Relaxed structures from a DFT study of Ge on Cu's site at the 1/2⟨110⟩ edge dislocation in Cu (Fm-3m)

They can include metastable forms and reference structures, such as a clean host or a free molecule. Learned potentials proposed many of the starting structures, and made any amorphous part.

The defect in the perfect supercell (Cu287Ge), relaxed in PBEsol with the first 48 atoms held:
288
Lattice="20.1574 0 0 10.0787 18.5157 0 0 0 8.7284" pbc="T T T"
Cu 5.039 6.172 0
Cu 7.559 6.172 0
Cu 10.079 6.172 0
Cu 12.598 6.172 0
Cu 8.819 2.057 0.727
Cu 16.378 8.229 0.727
Cu 18.898 8.229 0.727
Cu 21.417 8.229 0.727
Cu 18.898 14.401 0.727
Cu 7.559 4.115 1.455
Cu 10.079 4.115 1.455
Cu 17.638 10.287 1.455
Cu 20.157 10.287 1.455
Cu 8.819 0 2.182
Cu 6.299 6.172 2.182
Cu 8.819 6.172 2.182
Cu 11.339 6.172 2.182
Cu 18.898 12.344 2.182
Cu 15.118 8.229 2.91
Cu 17.638 8.229 2.91
Cu 20.157 8.229 2.91
Cu 22.677 8.229 2.91
Cu 8.819 4.115 3.637
Cu 18.898 10.287 3.637
Cu 5.039 6.172 4.364
Cu 7.559 6.172 4.364
Cu 10.079 6.172 4.364
Cu 12.598 6.172 4.364
Cu 8.819 2.057 5.092
Cu 16.378 8.229 5.092
Cu 18.898 8.229 5.092
Cu 21.417 8.229 5.092
Cu 18.898 14.401 5.092
Cu 7.559 4.115 5.819
Cu 10.079 4.115 5.819
Cu 17.638 10.287 5.819
Cu 20.157 10.287 5.819
Cu 8.819 0 6.546
Cu 6.299 6.172 6.546
Cu 8.819 6.172 6.546
Cu 11.339 6.172 6.546
Cu 18.898 12.344 6.546
Cu 15.118 8.229 7.274
Cu 17.638 8.229 7.274
Cu 20.157 8.229 7.274
Cu 22.677 8.229 7.274
Cu 8.819 4.115 8.001
Cu 18.898 10.287 8.001
Cu 0.013 0.022 0.002
Cu 2.527 0.004 0.001
Cu 5.043 0.002 0.001
Cu 7.56 0.001 0
Cu 10.077 0 0.001
Cu 12.592 0.001 0.002
Cu 15.108 0.003 0.003
Cu 17.623 0.021 0.003
Cu 15.117 6.173 0
Cu 22.678 6.173 0
Cu 7.557 12.335 0.004
Cu 10.081 12.336 0.003
Cu 20.156 12.343 0
Cu 22.675 12.343 -0.001
Cu 25.193 12.339 0
Cu 1.264 2.064 0.726
Cu 3.782 2.059 0.728
Cu 6.301 2.059 0.727
Cu 11.336 2.058 0.73
Cu 13.853 2.059 0.73
Cu 16.371 2.064 0.727
Cu 18.896 2.067 0.724
Cu 6.299 8.228 0.729
Cu 8.819 8.226 0.729
Cu 11.338 8.228 0.729
Cu 13.858 8.23 0.728
Cu 23.937 8.23 0.728
Cu 8.819 14.38 0.744
Cu 11.352 14.391 0.733
Cu 13.864 14.401 0.724
Cu 16.382 14.401 0.726
Cu 21.415 14.4 0.726
Cu 23.93 14.4 0.727
Cu 26.441 14.39 0.735
Cu 2.521 4.117 1.454
Cu 5.04 4.115 1.455
Cu 12.597 4.115 1.456
Cu 15.116 4.117 1.455
Cu 17.637 4.119 1.452
Cu 20.157 4.119 1.452
Cu 7.559 10.283 1.458
Cu 10.078 10.283 1.458
Cu 12.598 10.286 1.455
Cu 15.119 10.286 1.454
Cu 22.676 10.286 1.454
Cu 25.196 10.286 1.455
Cu 10.091 16.46 1.472
Cu 12.607 16.46 1.455
Cu 15.123 16.46 1.454
Cu 17.64 16.459 1.454
Cu 20.156 16.458 1.454
Cu 22.671 16.458 1.456
Cu 25.186 16.46 1.457
Cu 27.701 16.46 1.473
Cu 1.266 0.004 2.18
Cu 3.787 0.003 2.183
Cu 6.302 0.002 2.183
Cu 11.334 0.001 2.185
Cu 13.848 0.002 2.186
Cu 16.369 0.004 2.183
Cu 18.897 0.012 2.187
Cu 3.78 6.173 2.182
Cu 13.858 6.173 2.182
Cu 16.377 6.173 2.181
Cu 18.897 6.175 2.18
Cu 21.417 6.174 2.181
Cu 8.819 12.338 2.191
Cu 11.339 12.341 2.185
Cu 13.86 12.343 2.179
Cu 16.379 12.343 2.18
Cu 21.416 12.343 2.181
Cu 23.935 12.343 2.181
Cu 26.455 12.34 2.186
Cu 2.523 2.059 2.909
Cu 5.042 2.059 2.911
Cu 7.56 2.058 2.91
Cu 10.076 2.058 2.911
Cu 12.594 2.059 2.913
Cu 15.113 2.059 2.911
Cu 17.634 2.062 2.905
Cu 20.159 2.062 2.905
Cu 5.039 8.229 2.91
Cu 7.559 8.228 2.911
Cu 10.079 8.228 2.911
Cu 12.598 8.229 2.91
Cu 10.082 14.399 2.915
Cu 12.605 14.401 2.91
Cu 15.123 14.401 2.906
Cu 17.64 14.401 2.908
Cu 20.157 14.4 2.909
Cu 22.673 14.4 2.907
Cu 25.19 14.4 2.912
Cu 27.712 14.399 2.915
Cu 3.781 4.115 3.637
Cu 6.301 4.116 3.637
Cu 11.337 4.116 3.638
Cu 13.857 4.115 3.638
Cu 16.377 4.117 3.635
Cu 18.897 4.118 3.632
Cu 21.418 4.117 3.635
Cu 6.298 10.284 3.638
Cu 8.819 10.283 3.641
Cu 11.339 10.284 3.639
Cu 13.86 10.286 3.636
Cu 16.38 10.285 3.636
Cu 21.416 10.285 3.637
Cu 23.935 10.286 3.636
Cu 11.348 16.458 3.636
Cu 13.865 16.459 3.636
Cu 16.382 16.459 3.636
Cu 18.898 16.458 3.637
Cu 21.413 16.458 3.637
Cu 23.93 16.458 3.637
Cu 26.447 16.458 3.636
Cu 28.976 16.458 3.636
Cu 0.004 0.002 4.358
Cu 2.526 0.001 4.361
Cu 5.043 0.001 4.366
Cu 7.56 0.001 4.364
Cu 10.077 0 4.365
Cu 12.594 0 4.367
Cu 15.111 0 4.363
Cu 17.634 0.002 4.357
Cu 15.118 6.172 4.364
Cu 17.638 6.173 4.362
Cu 20.157 6.173 4.362
Cu 22.677 6.172 4.364
Cu 7.558 12.339 4.368
Cu 10.082 12.339 4.369
Cu 12.604 12.342 4.362
Cu 15.122 12.342 4.361
Cu 17.64 12.343 4.362
Cu 20.157 12.343 4.364
Cu 22.675 12.342 4.362
Cu 25.193 12.342 4.364
Cu 1.261 2.061 5.087
Cu 3.782 2.058 5.092
Cu 6.301 2.058 5.093
Cu 11.337 2.058 5.093
Cu 13.857 2.058 5.094
Cu 16.377 2.06 5.088
Cu 18.897 2.063 5.082
Cu 6.3 8.227 5.092
Cu 8.82 8.226 5.093
Cu 11.339 8.228 5.093
Cu 13.859 8.228 5.092
Cu 23.937 8.228 5.092
Cu 8.82 14.389 5.086
Cu 11.347 14.397 5.09
Cu 13.868 14.399 5.087
Cu 16.383 14.4 5.088
Cu 21.415 14.399 5.091
Cu 23.93 14.398 5.09
Cu 26.45 14.397 5.092
Cu 2.521 4.115 5.819
Cu 5.04 4.115 5.819
Cu 12.598 4.115 5.82
Cu 15.119 4.115 5.818
Cu 17.638 4.118 5.816
Cu 20.158 4.118 5.816
Cu 7.559 10.281 5.821
Cu 10.08 10.282 5.822
Cu 12.601 10.285 5.818
Cu 15.12 10.286 5.818
Cu 22.676 10.285 5.819
Cu 25.195 10.284 5.819
Cu 10.094 16.457 5.8
Cu 12.609 16.457 5.816
Cu 15.124 16.459 5.817
Cu 17.639 16.459 5.819
Cu 20.156 16.458 5.819
Cu 22.672 16.457 5.819
Cu 25.188 16.456 5.817
Cu 27.704 16.457 5.8
Cu 1.275 0.011 6.538
Cu 3.786 0.001 6.546
Cu 6.302 0.002 6.548
Cu 11.335 0 6.548
Cu 13.852 0 6.549
Cu 16.364 0.01 6.54
Cu 18.898 0.021 6.529
Cu 3.779 6.171 6.546
Cu 13.859 6.171 6.546
Cu 16.378 6.173 6.545
Cu 18.898 6.174 6.544
Cu 21.417 6.173 6.545
Cu 8.82 12.334 6.549
Cu 11.345 12.337 6.546
Cu 13.863 12.342 6.543
Cu 16.381 12.343 6.544
Cu 21.416 12.342 6.546
Cu 23.934 12.342 6.545
Cu 26.453 12.336 6.547
Cu 2.523 2.062 7.273
Cu 5.041 2.058 7.274
Cu 7.56 2.058 7.274
Cu 10.078 2.058 7.275
Cu 12.597 2.058 7.276
Cu 15.114 2.06 7.275
Cu 17.635 2.065 7.271
Cu 20.159 2.066 7.269
Cu 5.039 8.228 7.274
Cu 7.559 8.226 7.275
Cu 10.08 8.226 7.275
Cu 12.599 8.228 7.274
Cu 10.094 14.379 7.269
Cu 12.608 14.398 7.27
Cu 15.124 14.4 7.271
Cu 17.64 14.401 7.272
Cu 20.157 14.4 7.273
Cu 22.673 14.399 7.272
Cu 25.189 14.397 7.272
Cu 27.703 14.379 7.271
Cu 3.781 4.116 8.001
Cu 6.3 4.115 8.001
Cu 11.338 4.115 8.002
Cu 13.857 4.116 8.002
Cu 16.377 4.119 7.999
Cu 18.898 4.122 7.998
Cu 21.418 4.119 7.999
Cu 6.298 10.282 8.002
Cu 8.819 10.279 8.004
Cu 11.339 10.282 8.003
Cu 13.86 10.286 8.001
Cu 16.379 10.287 8
Cu 21.416 10.286 8.001
Cu 23.935 10.285 8.001
Cu 11.365 16.459 8
Cu 13.867 16.459 8
Cu 16.381 16.459 8.001
Cu 18.898 16.458 8.001
Cu 21.414 16.458 8
Cu 23.927 16.458 8.001
Cu 26.43 16.458 8.001
Ge 28.976 16.458 8
Cu 17.637 6.175 8.727
Cu 20.157 6.175 8.727
Cu 12.602 12.341 8.726
Cu 15.12 12.344 8.725
Cu 17.638 12.344 8.727
